Relaxed surfaces of Sb8Te9 (R-3m)

Miller indices refer to the conventional cell with roughly a = 4.3 Å, c = 102.7 Å. A slab's termination, or an adsorbate's site, needn't be the most stable one. Unless it was free, the lattice is the bulk crystal's, which may come from another functional.

A (12-38) slab (64 Sb and 72 Te atoms), relaxed in r2SCAN+D4 with the first 51 atoms held:
136
Lattice="11.3633 0 0 3.2467 35.0911 0 0 0 25.6301" pbc="T T F"
Sb 4.058 21.184 10.732
Te 11.363 8.899 10.826
Sb 10.552 31.576 10.906
Te 6.493 19.444 11.016
Sb 2.435 6.881 11.08
Sb 8.928 16.754 11.199
Te 12.987 29.844 11.191
Te 4.058 26.781 11.333
Te 4.87 5.156 11.366
Te 7.305 2.093 11.509
Sb 11.363 15.183 11.501
Sb 6.493 25.056 11.619
Te 2.435 12.493 11.683
Sb 9.74 0.361 11.794
Te 8.928 23.039 11.874
Sb 4.87 10.753 11.968
Te 4.058 33.439 12.049
Sb 11.363 21.034 12.13
Te 7.305 8.748 12.224
Sb 6.493 31.426 12.304
Te 2.435 19.293 12.414
Sb 9.74 6.731 12.478
Sb 4.87 16.604 12.596
Te 8.928 29.694 12.589
Te 11.363 26.631 12.731
Te 0.812 5.006 12.764
Te 3.247 1.943 12.906
Sb 7.305 15.033 12.899
Sb 2.435 24.906 13.017
Te 9.74 12.343 13.081
Sb 5.682 0.211 13.192
Te 4.87 22.888 13.272
Sb 12.175 10.603 13.366
Te 11.363 33.289 13.447
Sb 7.305 20.884 13.528
Te 3.247 8.598 13.621
Sb 13.798 31.275 13.702
Te 9.74 19.143 13.812
Sb 5.682 6.581 13.876
Sb 12.175 16.454 13.994
Te 4.87 29.544 13.987
Te 7.305 26.481 14.129
Te 8.117 4.856 14.162
Te 10.552 1.793 14.304
Sb 3.247 14.882 14.297
Sb 9.74 24.756 14.415
Te 5.682 12.193 14.479
Sb 1.623 0.061 14.589
Te 12.175 22.738 14.669
Sb 8.117 10.452 14.763
Te 7.305 33.139 14.844
Te 4.69 27.362 7.218
Te 7.987 2.75 7.432
Te 3.113 13.079 7.506
Te 9.738 23.68 7.623
Sb 7.024 25.724 7.611
Sb 10.3 1.044 7.777
Te 4.874 34.062 7.824
Sb 5.49 11.509 7.887
Te 8.132 9.405 7.991
Sb 12.294 21.452 8.033
Te 3.365 19.967 8.271
Sb 7.45 31.892 8.335
Sb 10.718 7.167 8.435
Te 9.862 30.385 8.445
Te 12.091 27.216 8.517
Te 1.778 5.748 8.593
Te 3.975 2.558 8.705
Te 10.496 12.837 8.76
Te 5.696 23.544 8.808
Sb 3.109 25.707 8.815
Sb 5.719 17.335 8.858
Sb 6.37 1.067 8.967
Sb 7.779 15.432 8.957
Te 12.202 33.956 8.953
Te 4.187 9.346 9.134
Sb 1.546 11.41 9.12
Sb 8.279 21.89 9.231
Te 10.55 19.769 9.43
Sb 3.355 32.301 9.466
Sb 6.626 7.588 9.605
Te 5.719 30.158 9.805
Te 9.02 5.508 10.002
Sb 10.555 25.318 9.997
Te 8.081 27.006 9.956
Te 11.315 2.319 10.126
Sb 3.903 15.536 10.133
Sb 2.434 0.633 10.164
Sb 1.626 17.299 10.224
Sb 8.995 10.962 10.314
Te 6.5 12.842 10.302
Te 12.923 23.081 10.409
Te 8.053 33.568 10.578
Te 10.709 8.661 15.248
Te 5.667 18.984 15.203
Sb 3.184 20.724 15.243
Sb 9.727 31.008 15.324
Te 12.217 29.325 15.369
Sb 1.649 6.345 15.519
Sb 8.048 16.175 15.467
Te 3.187 26.179 15.517
Te 4.109 4.641 15.566
Sb 10.532 14.677 15.624
Te 6.422 1.456 15.691
Sb 5.584 24.216 15.804
Te 1.693 12.125 15.985
Sb 12.066 34.425 16.03
Sb 4.027 9.703 16.267
Te 8.076 22.355 16.253
Sb 10.661 20.114 16.418
Sb 5.798 30.592 16.529
Te 3.209 32.784 16.547
Sb 9.083 5.915 16.687
Te 6.483 8.117 16.759
Sb 6.509 14.199 16.826
Sb 4.174 15.831 16.808
Te 12.982 18.491 16.815
Te 8.189 29.103 16.806
Te 10.422 25.959 16.872
Te 11.462 4.436 16.994
Te 2.306 1.241 17.054
Sb 12.847 24.524 17.054
Sb 7.942 34.784 17.13
Te 8.798 11.694 17.25
Te 4.008 22.314 17.419
Sb 11.305 10.37 17.483
Sb 6.686 20.283 17.558
Sb 13.231 30.604 17.725
Te 10.529 32.674 17.662
Sb 5.135 5.91 17.921
Te 2.459 7.996 17.875
Sb 11.583 15.972 17.927
Te 8.958 18.57 18.003
Te 4.191 28.94 18.106
Sb 2.331 14.078 18.161
Te 7.48 4.288 18.284

A (1 2 -3 11) slab (64 Sb and 72 Te atoms), relaxed in r2SCAN+D4 with the first 51 atoms held:
136
Lattice="11.3633 0 0 -4.0583 35.269 0 0 0 25.6017" pbc="T T F"
Sb 8.928 10.344 10.723
Te 5.682 29.451 10.704
Te 0 8.331 10.9
Sb -0.812 24.649 10.942
Sb 2.435 6.305 11.074
Te 1.623 22.623 11.117
Te 7.305 1.504 11.312
Te 4.87 4.57 11.292
Sb 4.058 20.611 11.293
Te 6.493 18.86 11.508
Sb 5.682 35.031 11.529
Sb 8.928 16.166 11.584
Te -3.247 33.009 11.704
Sb 0 14.583 11.824
Te 2.435 11.889 11.899
Sb -0.812 30.987 11.879
Sb 4.87 10.138 12.114
Te 4.058 26.179 12.116
Te 1.623 29.245 12.095
Te 7.305 8.125 12.291
Sb 6.493 24.444 12.333
Sb 9.74 6.099 12.465
Te -2.435 22.418 12.507
Te 3.247 1.298 12.703
Te 0.812 4.364 12.682
Sb 0 20.405 12.684
Te 2.435 18.654 12.899
Sb 1.623 34.825 12.919
Sb 4.87 15.96 12.974
Te 4.058 32.803 13.094
Sb 7.305 14.378 13.214
Te 9.74 11.683 13.29
Sb 6.493 30.781 13.269
Sb 0.812 9.933 13.505
Te 0 25.973 13.506
Te -2.435 29.04 13.486
Te 3.247 7.92 13.681
Sb 2.435 24.238 13.724
Sb 5.682 5.894 13.856
Te 4.87 22.212 13.898
Te 10.552 1.093 14.094
Te 8.117 4.159 14.073
Sb 7.305 20.2 14.074
Te -1.623 18.449 14.289
Sb -2.435 34.62 14.31
Sb 0.812 15.755 14.365
Te 0 32.598 14.485
Sb 3.247 14.172 14.605
Te 5.682 11.478 14.681
Sb 2.435 30.576 14.66
Te 7.305 25.768 14.897
Te 7.968 2.259 7.213
Sb 10.289 0.579 7.525
Te -2.408 33.781 7.491
Te 3.222 12.604 7.723
Sb -1.569 17.016 7.828
Sb 0.175 31.585 7.938
Te 4.737 26.909 8.015
Te 2.5 29.907 7.954
Sb 5.542 10.915 8.13
Sb 0.474 15.102 8.061
Te 8.197 8.933 8.269
Sb 7.086 25.279 8.35
Sb -0.68 6.679 8.438
Te -1.597 23.211 8.377
Te 3.976 2.05 8.522
Te 1.743 5.219 8.566
Sb 0.871 20.79 8.554
Te 4.897 33.638 8.643
Sb 6.367 0.552 8.732
Te 3.317 19.473 8.746
Te -0.856 12.57 8.975
Sb 7.929 15.243 9.069
Sb 5.677 16.999 9.146
Sb 7.426 32.004 9.053
Te 4.117 8.798 9.298
Sb 1.544 10.984 9.254
Te -1.586 29.82 9.302
Te 5.723 23.051 9.449
Te 0.688 26.657 9.458
Sb 3.103 25.219 9.563
Sb 6.631 6.953 9.678
Sb 8.199 21.431 9.822
Sb 2.461 0.067 9.92
Te -0.05 1.759 9.932
Te 8.993 4.948 9.912
Te -0.823 19.038 10.009
Te 0.778 33.162 10.234
Sb 1.643 16.484 10.306
Sb 4.112 14.954 10.37
Sb 3.279 30.92 10.442
Te 6.492 12.13 10.584
Te 8.09 26.444 10.772
Te 4.887 28.775 14.815
Sb 8.115 9.924 15.007
Te -0.76 7.836 15.166
Sb -1.651 24.308 15.169
Te 6.425 0.717 15.444
Te 4.088 3.911 15.433
Te 0.828 21.988 15.358
Sb 1.589 5.614 15.465
Sb -0.782 13.666 15.635
Te 5.661 18.01 15.637
Sb 8.288 15.4 15.723
Sb 3.138 19.987 15.742
Sb 4.757 33.849 15.71
Sb -1.478 29.965 16.066
Te 7.251 32.157 16.134
Te 0.954 28.574 16.184
Te 1.633 11.105 16.268
Sb 3.907 8.965 16.375
Te 3.242 25.318 16.534
Sb 9.056 5.133 16.637
Te 6.475 7.293 16.749
Sb 5.468 23.353 16.672
Te 2.319 0.414 16.819
Sb 0.673 34.139 16.824
Te 0.082 3.632 16.87
Sb 6.478 13.58 16.948
Sb 4.432 15.507 16.855
Sb -0.747 19.423 16.906
Te 7.97 21.385 16.909
Te 1.681 17.984 17.176
Sb 5.9 29.942 17.232
Te 3.199 32.026 17.208
Te 8.857 10.962 17.486
Sb -0.092 9.353 17.581
Te -3.132 28.275 17.578
Te -0.886 25.267 17.68
Sb 5.15 5.07 17.843
Sb 1.43 23.601 17.791
Te 2.431 7.129 17.911
Te 7.469 3.394 18.142
Sb 6.713 19.197 18.117
Te 4.022 21.382 18.131
Te 9.087 17.611 18.41

A (1 2 -3 11) slab (64 Sb and 72 Te atoms), relaxed in r2SCAN+D4 with the first 51 atoms held:
136
Lattice="11.3633 0 0 -4.0583 35.269 0 0 0 25.6017" pbc="T T F"
Sb 8.928 10.344 10.723
Te 5.682 29.451 10.704
Te 0 8.331 10.9
Sb -0.812 24.649 10.942
Sb 2.435 6.305 11.074
Te 1.623 22.623 11.117
Te 7.305 1.504 11.312
Te 4.87 4.57 11.292
Sb 4.058 20.611 11.293
Te 6.493 18.86 11.508
Sb 5.682 35.031 11.529
Sb 8.928 16.166 11.584
Te -3.247 33.009 11.704
Sb 0 14.583 11.824
Te 2.435 11.889 11.899
Sb -0.812 30.987 11.879
Sb 4.87 10.138 12.114
Te 4.058 26.179 12.116
Te 1.623 29.245 12.095
Te 7.305 8.125 12.291
Sb 6.493 24.444 12.333
Sb 9.74 6.099 12.465
Te -2.435 22.418 12.507
Te 3.247 1.298 12.703
Te 0.812 4.364 12.682
Sb 0 20.405 12.684
Te 2.435 18.654 12.899
Sb 1.623 34.825 12.919
Sb 4.87 15.96 12.974
Te 4.058 32.803 13.094
Sb 7.305 14.378 13.214
Te 9.74 11.683 13.29
Sb 6.493 30.781 13.269
Sb 0.812 9.933 13.505
Te 0 25.973 13.506
Te -2.435 29.04 13.486
Te 3.247 7.92 13.681
Sb 2.435 24.238 13.724
Sb 5.682 5.894 13.856
Te 4.87 22.212 13.898
Te 10.552 1.093 14.094
Te 8.117 4.159 14.073
Sb 7.305 20.2 14.074
Te -1.623 18.449 14.289
Sb -2.435 34.62 14.31
Sb 0.812 15.755 14.365
Te 0 32.598 14.485
Sb 3.247 14.172 14.605
Te 5.682 11.478 14.681
Sb 2.435 30.576 14.66
Te 7.305 25.768 14.897
Te 7.968 2.265 7.219
Sb 10.286 0.573 7.528
Te -2.41 33.78 7.494
Te 3.228 12.617 7.735
Sb -1.572 17.025 7.798
Sb 0.161 31.574 7.928
Sb 0.486 15.112 8.012
Te 4.74 26.917 8.014
Te 2.49 29.899 7.954
Sb 5.541 10.911 8.138
Te 8.194 8.934 8.273
Sb -0.679 6.679 8.446
Te -1.59 23.202 8.387
Sb 7.077 25.285 8.354
Te 3.975 2.043 8.519
Te 1.742 5.222 8.564
Sb 0.87 20.847 8.613
Sb 6.37 0.551 8.733
Te 3.324 19.508 8.745
Te 4.891 33.639 8.651
Te -0.847 12.603 8.983
Sb 7.937 15.261 9.062
Sb 5.665 16.977 9.125
Sb 7.427 31.994 9.052
Te 4.112 8.796 9.313
Sb 1.535 11.006 9.255
Te -1.6 29.818 9.288
Te 0.684 26.658 9.45
Te 5.719 23.05 9.453
Sb 3.101 25.229 9.556
Sb 6.624 6.951 9.679
Sb 8.191 21.424 9.833
Sb 2.467 0.057 9.92
Te -0.049 1.752 9.93
Te 8.99 4.945 9.915
Te -0.834 19.046 10.025
Te 0.776 33.158 10.232
Sb 1.631 16.456 10.285
Sb 4.108 14.943 10.37
Sb 3.276 30.919 10.438
Te 6.495 12.131 10.584
Te 8.087 26.444 10.775
Te 4.887 28.775 14.816
Sb 8.112 9.917 15.005
Te -0.759 7.836 15.163
Sb -1.654 24.301 15.165
Te 4.089 3.909 15.439
Te 0.829 21.994 15.355
Te 6.427 0.713 15.451
Sb 1.593 5.606 15.461
Sb -0.787 13.664 15.629
Sb 8.28 15.391 15.719
Te 5.665 18.021 15.651
Sb 3.146 19.975 15.728
Sb 4.754 33.845 15.711
Sb -1.481 29.967 16.06
Te 7.256 32.157 16.126
Te 1.633 11.107 16.246
Te 0.951 28.563 16.168
Sb 3.908 8.96 16.369
Te 3.24 25.331 16.49
Sb 9.062 5.134 16.636
Sb 5.48 23.333 16.648
Te 6.476 7.296 16.732
Te 2.322 0.417 16.82
Sb 0.675 34.158 16.841
Te 0.086 3.631 16.871
Sb 4.412 15.468 16.876
Sb -0.74 19.422 16.902
Te 7.983 21.411 16.911
Sb 6.478 13.564 16.953
Te 1.683 17.979 17.171
Sb 5.9 29.947 17.229
Te 3.201 32.017 17.208
Te 8.857 10.959 17.484
Sb -0.092 9.356 17.573
Te -3.132 28.274 17.574
Te -0.882 25.267 17.672
Sb 5.15 5.077 17.844
Sb 1.434 23.611 17.775
Te 2.429 7.129 17.908
Te 7.474 3.406 18.147
Sb 6.718 19.223 18.116
Te 4.026 21.389 18.123
Te 9.088 17.624 18.411

A (2 1 -3 13) slab (64 Sb and 72 Te atoms), relaxed in r2SCAN+D4 with the first 60 atoms held:
136
Lattice="11.3633 0 0 -2.435 35.4181 0 0 0 27.2102" pbc="T T F"
Te 4.058 26.403 11.295
Te 4.87 1.516 11.359
Te 3.247 12.043 11.423
Te 1.623 22.714 11.463
Te 0 33.242 11.528
Te 0.812 8.351 11.592
Te -0.812 19.022 11.632
Te 8.928 29.55 11.697
Te 9.74 4.662 11.761
Sb 8.117 14.819 11.89
Sb 6.493 24.825 12.046
Sb 4.87 35.348 12.111
Sb 5.682 10.449 12.178
Sb 4.058 20.859 12.263
Sb 2.435 31.377 12.329
Sb 3.247 6.483 12.394
Sb 1.623 16.488 12.55
Te 0.812 1.758 12.744
Te 0 26.645 12.68
Te -0.812 12.285 12.808
Te 8.928 22.956 12.848
Te 7.305 33.484 12.913
Te 8.117 8.593 12.977
Te 6.493 19.264 13.017
Te 5.682 4.904 13.146
Te 4.87 29.792 13.082
Sb 4.058 15.061 13.275
Sb 2.435 25.066 13.431
Sb 3.247 0.172 13.496
Sb 1.623 10.691 13.562
Sb 0 21.1 13.648
Sb -1.623 31.619 13.714
Sb 10.552 6.725 13.779
Sb 8.928 16.73 13.935
Te 8.117 1.999 14.129
Te 7.305 26.887 14.064
Te 6.493 12.527 14.193
Te 4.87 23.198 14.233
Te 3.247 33.725 14.298
Te 4.058 8.835 14.362
Te 2.435 19.506 14.402
Te 1.623 5.146 14.531
Te 0.812 30.033 14.467
Sb 0 15.303 14.66
Sb -1.623 25.308 14.816
Sb 10.552 0.414 14.881
Sb 8.928 10.932 14.947
Sb 7.305 21.342 15.033
Sb 5.682 31.861 15.099
Sb 6.493 6.966 15.164
Sb 4.87 16.972 15.32
Te 3.247 27.129 15.449
Te 4.058 2.241 15.514
Te 2.435 12.769 15.578
Te 0.812 23.44 15.618
Te 0 9.077 15.747
Te -0.812 33.967 15.682
Te 9.74 19.748 15.787
Te 8.928 5.388 15.916
Te 8.117 30.275 15.851
Te 4.801 25.907 7.243
Te 5.615 1.043 7.31
Te 3.912 11.373 7.255
Sb 7.041 24.32 7.998
Sb 6.213 9.894 8.134
Sb 5.436 34.863 8.073
Te 0.746 26.032 8.497
Te 1.557 1.192 8.568
Te -0.093 11.566 8.557
Te 9.789 22.316 8.668
Te 8.168 32.877 8.738
Te 8.97 7.941 8.83
Sb 2.459 16.274 8.752
Sb 3.144 24.703 9.152
Sb 1.524 35.253 9.199
Sb 2.324 10.282 9.27
Sb 4.639 14.584 9.276
Sb 0.837 20.313 9.695
Te 5.707 22.546 9.77
Te 4.105 33.115 9.838
Sb 0.123 5.941 9.891
Te 8.105 26.194 9.868
Sb -0.708 30.9 9.864
Te 8.909 1.328 9.953
Te 4.904 8.219 9.983
Te 7.266 11.814 9.98
Sb 9.661 16.409 10.025
Te 3.275 18.759 10.147
Te 2.548 4.591 10.446
Te 1.727 29.503 10.362
Sb 9.767 10.151 10.531
Sb 0.617 14.836 10.46
Sb -0.757 24.605 10.458
Sb -2.387 35.152 10.503
Sb 8.197 21.111 10.681
Sb 6.634 31.625 10.775
Sb 7.463 6.569 10.856
Sb 5.701 16.285 11.263
Sb 7.285 15.506 15.948
Sb 6.353 0.166 16.435
Sb 5.524 25.222 16.355
Sb 4.789 10.68 16.529
Sb 1.006 16.955 16.75
Sb 3.22 21.64 16.679
Sb 1.575 32.058 16.707
Te -0.104 2.288 16.848
Sb 2.38 7.186 16.752
Te -0.925 27.2 16.764
Te 9.712 13.032 17.063
Sb 3.326 15.382 17.185
Te 5.721 19.977 17.23
Te 8.083 23.572 17.228
Sb 2.331 0.891 17.346
Te 4.881 5.597 17.342
Sb 1.5 25.85 17.32
Te 4.078 30.463 17.257
Te 7.28 9.245 17.44
Te 6.447 34.094 17.373
Sb 0.786 11.478 17.516
Sb 8.348 17.207 17.935
Sb -0.701 21.509 17.94
Sb 9.027 31.957 18.011
Sb 9.842 7.088 18.058
Te 4.017 23.85 18.38
Te 3.197 9.475 18.542
Sb -0.836 15.517 18.458
Te 2.384 34.332 18.472
Te 0.066 30.599 18.642
Te 0.877 5.759 18.713
Te 1.716 20.225 18.654
Sb 6.774 21.897 19.076
Sb 5.116 32.347 19.138
Sb 5.946 7.471 19.212
Te 7.371 30.748 19.9
Te 8.186 5.884 19.967
Te 9.075 20.418 19.955

A (21-34) slab (64 Sb and 72 Te atoms), relaxed in r2SCAN+D4 with the first 54 atoms held:
136
Lattice="11.3633 0 0 -1.6233 34.9406 0 0 0 26.5475" pbc="T T F"
Te 9.74 10.445 11.08
Te 7.305 0.075 11.168
Te 3.247 24.646 11.256
Te 9.74 3.761 11.439
Te 0.812 14.131 11.351
Te 5.682 28.329 11.527
Sb 3.247 18.335 11.595
Sb 0.812 8.495 11.654
Sb 8.117 33.069 11.742
Sb 5.682 22.709 11.829
Sb 3.247 12.458 11.911
Sb 0.812 2.097 11.998
Sb 5.682 16.832 12.145
Sb 8.117 26.672 12.086
Te 3.247 6.838 12.213
Te -0.812 31.405 12.301
Te 8.117 21.036 12.388
Te 5.682 10.521 12.484
Te 3.247 0.151 12.572
Te -0.812 24.722 12.66
Te 5.682 3.837 12.843
Te 8.117 14.207 12.755
Te 1.623 28.405 12.931
Sb -0.812 18.41 12.999
Sb 8.117 8.57 13.058
Sb 4.058 33.145 13.146
Sb 1.623 22.784 13.233
Sb 10.552 12.534 13.314
Sb 8.117 2.173 13.402
Sb 1.623 16.907 13.549
Sb 4.058 26.748 13.489
Te 10.552 6.913 13.616
Te 6.493 31.481 13.704
Te 4.058 21.111 13.792
Te 1.623 10.596 13.888
Te 10.552 0.226 13.976
Te 6.493 24.797 14.063
Te 1.623 3.912 14.247
Te 4.058 14.282 14.159
Te 8.928 28.48 14.335
Sb 6.493 18.486 14.403
Sb 4.058 8.645 14.462
Sb 0 33.22 14.55
Sb 8.928 22.859 14.637
Sb 6.493 12.609 14.718
Sb 4.058 2.248 14.806
Sb 0 26.823 14.893
Te 6.493 6.988 15.02
Sb 8.928 16.983 14.953
Te 2.435 31.556 15.108
Te 0 21.187 15.196
Te 8.928 10.672 15.292
Te 6.493 0.302 15.379
Te 2.435 24.872 15.467
Te 1.522 13.959 7.083
Te 10.439 3.739 7.313
Te 6.401 28.229 7.373
Sb 3.921 12.527 7.744
Sb 4.092 18.415 7.755
Sb 1.381 2.135 7.922
Sb 8.708 26.668 8.029
Te 6.539 10.453 8.198
Sb 6.154 16.478 8.23
Te 4.085 0.072 8.317
Te 8.915 13.978 8.397
Te 0.048 24.602 8.41
Te 6.411 3.772 8.614
Te 2.369 28.256 8.681
Sb 9.104 8.316 8.982
Sb -0.036 12.636 8.99
Sb -0.053 18.579 8.986
Sb 2.461 22.152 8.971
Sb 8.812 2.338 9.103
Sb 4.772 26.872 9.213
Sb 5.064 33.017 9.195
Sb 2.234 16.906 9.333
Te 0.046 0.175 9.437
Te 0.168 6.935 9.427
Te 2.624 10.626 9.36
Te 4.857 20.7 9.407
Te 7.437 31.475 9.538
Te 7.348 24.71 9.571
Te 4.921 14.265 9.915
Te 2.419 3.766 10.046
Sb 5.05 8.904 10.11
Te 9.75 28.291 10.147
Sb 7.427 12.361 10.232
Sb 7.308 18.2 10.184
Sb 0.946 33.537 10.214
Sb 9.836 23.169 10.263
Sb 4.888 2.102 10.359
Sb 0.904 26.577 10.468
Sb 9.798 16.828 10.709
Te 7.41 6.926 10.772
Te 0.779 20.847 10.797
Te 3.321 31.491 10.867
Te 8.854 3.832 15.673
Te 0.018 14.304 15.757
Sb 2.436 18.188 15.939
Te 4.898 28.409 15.894
Sb 4.868 16.685 16.032
Sb -0.003 8.651 16.089
Sb 4.788 22.88 16.186
Sb 7.287 33.236 16.197
Sb 11.248 1.794 16.319
Sb 2.373 12.115 16.333
Sb 7.266 26.686 16.335
Te 2.461 6.963 16.397
Te 9.758 31.568 16.521
Te 7.273 21.255 16.646
Te 4.744 3.845 17.003
Te 7.161 14.151 16.998
Te 9.761 24.779 17.005
Te 2.387 0.227 17.109
Te 4.847 10.548 17.092
Te 0.72 28.449 17.097
Sb 7.128 2.298 17.352
Sb 7.433 8.417 17.354
Sb 9.586 12.72 17.385
Sb 3.359 33.011 17.442
Sb 3.084 27.016 17.533
Sb 9.73 17.841 17.617
Sb 0.867 16.451 17.657
Sb 0.838 22.258 17.68
Te 9.847 7.021 17.87
Te 3.409 21.124 17.953
Te 5.766 31.629 17.991
Te 9.712 0.334 18.222
Te 0.835 10.648 18.166
Te 5.729 24.857 18.295
Sb 3.507 8.555 18.558
Sb 8.037 23.213 18.564
Sb -0.562 33.207 18.635
Te -0.749 20.255 18.895
Te 5.837 7.003 19.166
Te 1.744 31.623 19.256

A (21-34) slab (64 Sb and 72 Te atoms), relaxed in r2SCAN+D4 with the first 54 atoms held:
136
Lattice="11.3633 0 0 -1.6233 34.9406 0 0 0 26.5475" pbc="T T F"
Te 9.74 10.445 11.08
Te 7.305 0.075 11.168
Te 3.247 24.646 11.256
Te 9.74 3.761 11.439
Te 0.812 14.131 11.351
Te 5.682 28.329 11.527
Sb 3.247 18.335 11.595
Sb 0.812 8.495 11.654
Sb 8.117 33.069 11.742
Sb 5.682 22.709 11.829
Sb 3.247 12.458 11.911
Sb 0.812 2.097 11.998
Sb 5.682 16.832 12.145
Sb 8.117 26.672 12.086
Te 3.247 6.838 12.213
Te -0.812 31.405 12.301
Te 8.117 21.036 12.388
Te 5.682 10.521 12.484
Te 3.247 0.151 12.572
Te -0.812 24.722 12.66
Te 5.682 3.837 12.843
Te 8.117 14.207 12.755
Te 1.623 28.405 12.931
Sb -0.812 18.41 12.999
Sb 8.117 8.57 13.058
Sb 4.058 33.145 13.146
Sb 1.623 22.784 13.233
Sb 10.552 12.534 13.314
Sb 8.117 2.173 13.402
Sb 1.623 16.907 13.549
Sb 4.058 26.748 13.489
Te 10.552 6.913 13.616
Te 6.493 31.481 13.704
Te 4.058 21.111 13.792
Te 1.623 10.596 13.888
Te 10.552 0.226 13.976
Te 6.493 24.797 14.063
Te 1.623 3.912 14.247
Te 4.058 14.282 14.159
Te 8.928 28.48 14.335
Sb 6.493 18.486 14.403
Sb 4.058 8.645 14.462
Sb 0 33.22 14.55
Sb 8.928 22.859 14.637
Sb 6.493 12.609 14.718
Sb 4.058 2.248 14.806
Sb 0 26.823 14.893
Te 6.493 6.988 15.02
Sb 8.928 16.983 14.953
Te 2.435 31.556 15.108
Te 0 21.187 15.196
Te 8.928 10.672 15.292
Te 6.493 0.302 15.379
Te 2.435 24.872 15.467
Te 1.5 13.977 7.093
Te 10.434 3.734 7.311
Te 6.385 28.237 7.369
Sb 3.882 12.519 7.765
Sb 4.08 18.496 7.765
Sb 1.377 2.133 7.926
Sb 8.684 26.679 8.03
Te 6.531 10.453 8.213
Sb 6.16 16.589 8.203
Te 4.085 0.072 8.318
Te 8.887 14.002 8.407
Te 0.035 24.595 8.415
Te 6.41 3.754 8.603
Te 2.358 28.253 8.673
Sb 9.098 8.336 9
Sb -0.065 12.652 8.993
Sb -0.054 18.613 8.978
Sb 2.454 22.299 9.05
Sb 8.814 2.33 9.106
Sb 4.762 26.874 9.211
Sb 5.056 33.005 9.179
Sb 2.234 16.939 9.315
Te 0.043 0.175 9.445
Te 0.154 6.934 9.427
Te 2.59 10.627 9.403
Te 4.868 20.793 9.427
Te 7.437 31.477 9.537
Te 7.336 24.717 9.576
Te 4.897 14.261 9.908
Te 2.418 3.764 10.047
Sb 5.036 8.879 10.11
Te 9.74 28.302 10.144
Sb 7.391 12.377 10.231
Sb 7.296 18.25 10.207
Sb 0.948 33.532 10.212
Sb 9.82 23.158 10.275
Sb 4.893 2.095 10.36
Sb 0.883 26.592 10.463
Sb 9.79 16.865 10.691
Te 7.387 6.924 10.756
Te 0.771 20.888 10.823
Te 3.32 31.492 10.851
Te 8.857 3.832 15.687
Te 0.028 14.319 15.744
Te 4.897 28.415 15.85
Sb 2.439 18.207 15.926
Sb 4.866 16.696 16.043
Sb -0.004 8.659 16.091
Sb 4.794 22.879 16.19
Sb 7.28 33.242 16.196
Sb 11.243 1.8 16.319
Sb 2.371 12.109 16.33
Sb 7.281 26.679 16.323
Te 2.463 6.965 16.408
Te 9.757 31.571 16.519
Te 7.279 21.259 16.646
Te 4.746 3.844 17.006
Te 7.179 14.168 16.993
Te 9.767 24.788 17.003
Te 2.393 0.221 17.098
Te 4.846 10.553 17.054
Te 0.727 28.452 17.094
Sb 7.132 2.314 17.365
Sb 7.437 8.416 17.353
Sb 9.599 12.752 17.381
Sb 3.357 33.006 17.441
Sb 3.088 27.018 17.512
Sb 0.882 16.459 17.642
Sb 9.744 17.84 17.619
Sb 0.842 22.269 17.677
Te 9.847 7.027 17.874
Te 3.409 21.133 17.96
Te 5.765 31.619 17.984
Te 9.716 0.325 18.223
Te 0.823 10.652 18.166
Te 5.75 24.864 18.307
Sb 3.513 8.563 18.554
Sb 8.047 23.217 18.57
Sb -0.563 33.209 18.628
Te -0.742 20.261 18.891
Te 5.835 7.014 19.172
Te 1.743 31.612 19.251
